Relaxed structures: BaHAt

One point defect at a time was put into BaHAt: H vacancy; Ba vacancy; Ba interstitial. The perfect cell has 24 atoms. Its lattice was held, and the atoms relaxed.

BaHAt (P4/nmm), relaxed in r2SCAN (our DFT code):
{"group": "P4/nmm", "origin": 2, "cell": {"a": 4.792, "c": 8.098}, "sites": [["At", "2c", 0.25, 0.25, 0.6613], ["Ba", "2c", 0.25, 0.25, 0.162], ["H", "2a", 0.25, 0.75, 0]]}

BaHAt (P4/nmm), relaxed in PBEsol (our DFT code):
{"group": "P4/nmm", "origin": 2, "cell": {"a": 4.723, "c": 7.771}, "sites": [["At", "2c", 0.25, 0.25, 0.6597], ["Ba", "2c", 0.25, 0.25, 0.1631], ["H", "2a", 0.25, 0.75, 0]]}

BaHAt (P4/nmm), relaxed in MS1 (VASP):
{"group": "P4/nmm", "origin": 2, "cell": {"a": 4.792, "c": 8.187}, "sites": [["At", "2c", 0.25, 0.25, 0.6602], ["Ba", "2c", 0.25, 0.25, 0.1616], ["H", "2a", 0.25, 0.75, 0]]}

A neutral H vacancy in BaHAt (P4/nmm), 24-atom cell, spin-polarized, relaxed in r2SCAN (our DFT code):
{"group": "I-4m2", "cell": {"a": 9.584, "c": 16.197}, "sites": [["At", "8i", 0, 0.2484, 0.6703], ["At", "8i", 0, 0.2487, 0.1681], ["Ba", "8i", 0, 0.2501, 0.4187], ["Ba", "8i", 0, 0.2542, 0.9177], ["H", "2b", 0, 0, 0.5], ["H", "4f", 0, 0.5, 0.5002], ["H", "8g", 0.2491, 0.2491, 0.5]]}

A neutral H vacancy in BaHAt (P4/nmm), 24-atom cell, spin-polarized, relaxed in PBEsol (our DFT code):
{"group": "I-4m2", "cell": {"a": 9.446, "c": 15.542}, "sites": [["At", "8i", 0, 0.2479, 0.1688], ["At", "8i", 0, 0.2481, 0.6706], ["Ba", "8i", 0, 0.2502, 0.4183], ["Ba", "8i", 0, 0.2545, 0.9172], ["H", "2b", 0, 0, 0.5], ["H", "4f", 0, 0.5, 0.0003], ["H", "8g", 0.25, 0.25, 0]]}

A neutral H vacancy in BaHAt (P4/nmm), 24-atom cell, spin-polarized, relaxed in MS1 (VASP):
{"group": "I-4m2", "cell": {"a": 9.584, "c": 16.374}, "sites": [["At", "8i", 0, 0.2482, 0.671], ["At", "8i", 0, 0.2484, 0.1685], ["Ba", "8i", 0, 0.2501, 0.4189], ["Ba", "8i", 0, 0.2546, 0.9177], ["H", "2b", 0, 0, 0.5], ["H", "4f", 0, 0.5, 0.5004], ["H", "8g", 0.2493, 0.2493, 0.5]]}

A neutral Ba vacancy in BaHAt (P4/nmm), 24-atom cell, relaxed in r2SCAN (our DFT code):
{"group": "I4mm", "cell": {"a": 9.584, "c": 16.197}, "sites": [["At", "2a", 0, 0, 0.3409], ["At", "2a", 0, 0, 0.8344], ["At", "4b", 0, 0.5, 0.3319], ["At", "8c", 0.2438, 0.2438, 0.1636], ["Ba", "2a", 0, 0, 0.5889], ["Ba", "4b", 0, 0.5, 0.0855], ["Ba", "8c", 0.248, 0.248, 0.9241], ["H", "8d", 0, 0.2478, 0.5036], ["H", "8d", 0, 0.2865, 0.9886]]}

A neutral Ba vacancy in BaHAt (P4/nmm), 24-atom cell, relaxed in PBEsol (our DFT code):
{"group": "I4mm", "cell": {"a": 9.446, "c": 15.542}, "sites": [["At", "2a", 0, 0, 0.3396], ["At", "2a", 0, 0, 0.8354], ["At", "4b", 0, 0.5, 0.3328], ["At", "8c", 0.2431, 0.2431, 0.1649], ["Ba", "2a", 0, 0, 0.5895], ["Ba", "4b", 0, 0.5, 0.0869], ["Ba", "8c", 0.2486, 0.2486, 0.9218], ["H", "8d", 0, 0.2488, 0.5035], ["H", "8d", 0, 0.2853, 0.9884]]}

A neutral Ba vacancy in BaHAt (P4/nmm), 24-atom cell, relaxed in MS1 (VASP):
{"group": "I4mm", "cell": {"a": 9.584, "c": 16.374}, "sites": [["At", "2a", 0, 0, 0.3413], ["At", "2a", 0, 0, 0.8332], ["At", "4b", 0, 0.5, 0.3317], ["At", "8c", 0.2438, 0.2438, 0.1636], ["Ba", "2a", 0, 0, 0.5887], ["Ba", "4b", 0, 0.5, 0.0848], ["Ba", "8c", 0.2476, 0.2476, 0.9254], ["H", "8d", 0, 0.247, 0.504], ["H", "8d", 0, 0.2895, 0.9874]]}

A neutral Ba interstitial in BaHAt (P4/nmm), 24-atom cell, spin-polarized, relaxed in r2SCAN (our DFT code):
{"group": "I-4m2", "cell": {"a": 9.584, "c": 16.197}, "sites": [["At", "8i", 0, 0.2032, 0.3406], ["At", "8i", 0, 0.2528, 0.8328], ["Ba", "2c", 0, 0.5, 0.25], ["Ba", "8i", 0, 0.2416, 0.0744], ["Ba", "8i", 0, 0.261, 0.5706], ["H", "2a", 0, 0, 0], ["H", "2b", 0, 0, 0.5], ["H", "4f", 0, 0.5, 0.0081], ["H", "8g", 0.2476, 0.2476, 0]]}

A neutral Ba interstitial in BaHAt (P4/nmm), 24-atom cell, spin-polarized, relaxed in PBEsol (our DFT code) (doubtful):
{"group": "I-4m2", "cell": {"a": 9.446, "c": 15.542}, "sites": [["At", "8i", 0, 0.202, 0.34], ["At", "8i", 0, 0.2519, 0.8309], ["Ba", "2c", 0, 0.5, 0.25], ["Ba", "8i", 0, 0.2422, 0.0767], ["Ba", "8i", 0, 0.2628, 0.5718], ["H", "2a", 0, 0, 0], ["H", "2b", 0, 0, 0.5], ["H", "4f", 0, 0.5, 0.0107], ["H", "8g", 0.2472, 0.2472, 0]]}

A neutral Ba interstitial in BaHAt (P4/nmm), 24-atom cell, spin-polarized, relaxed in MS1 (VASP):
{"group": "I-4m2", "cell": {"a": 9.584, "c": 16.374}, "sites": [["At", "8i", 0, 0.2036, 0.3408], ["At", "8i", 0, 0.2526, 0.8327], ["Ba", "2c", 0, 0.5, 0.25], ["Ba", "8i", 0, 0.2411, 0.073], ["Ba", "8i", 0, 0.2604, 0.5705], ["H", "2a", 0, 0, 0], ["H", "2b", 0, 0, 0.5], ["H", "4f", 0, 0.5, 0.0076], ["H", "8g", 0.2482, 0.2482, 0]]}
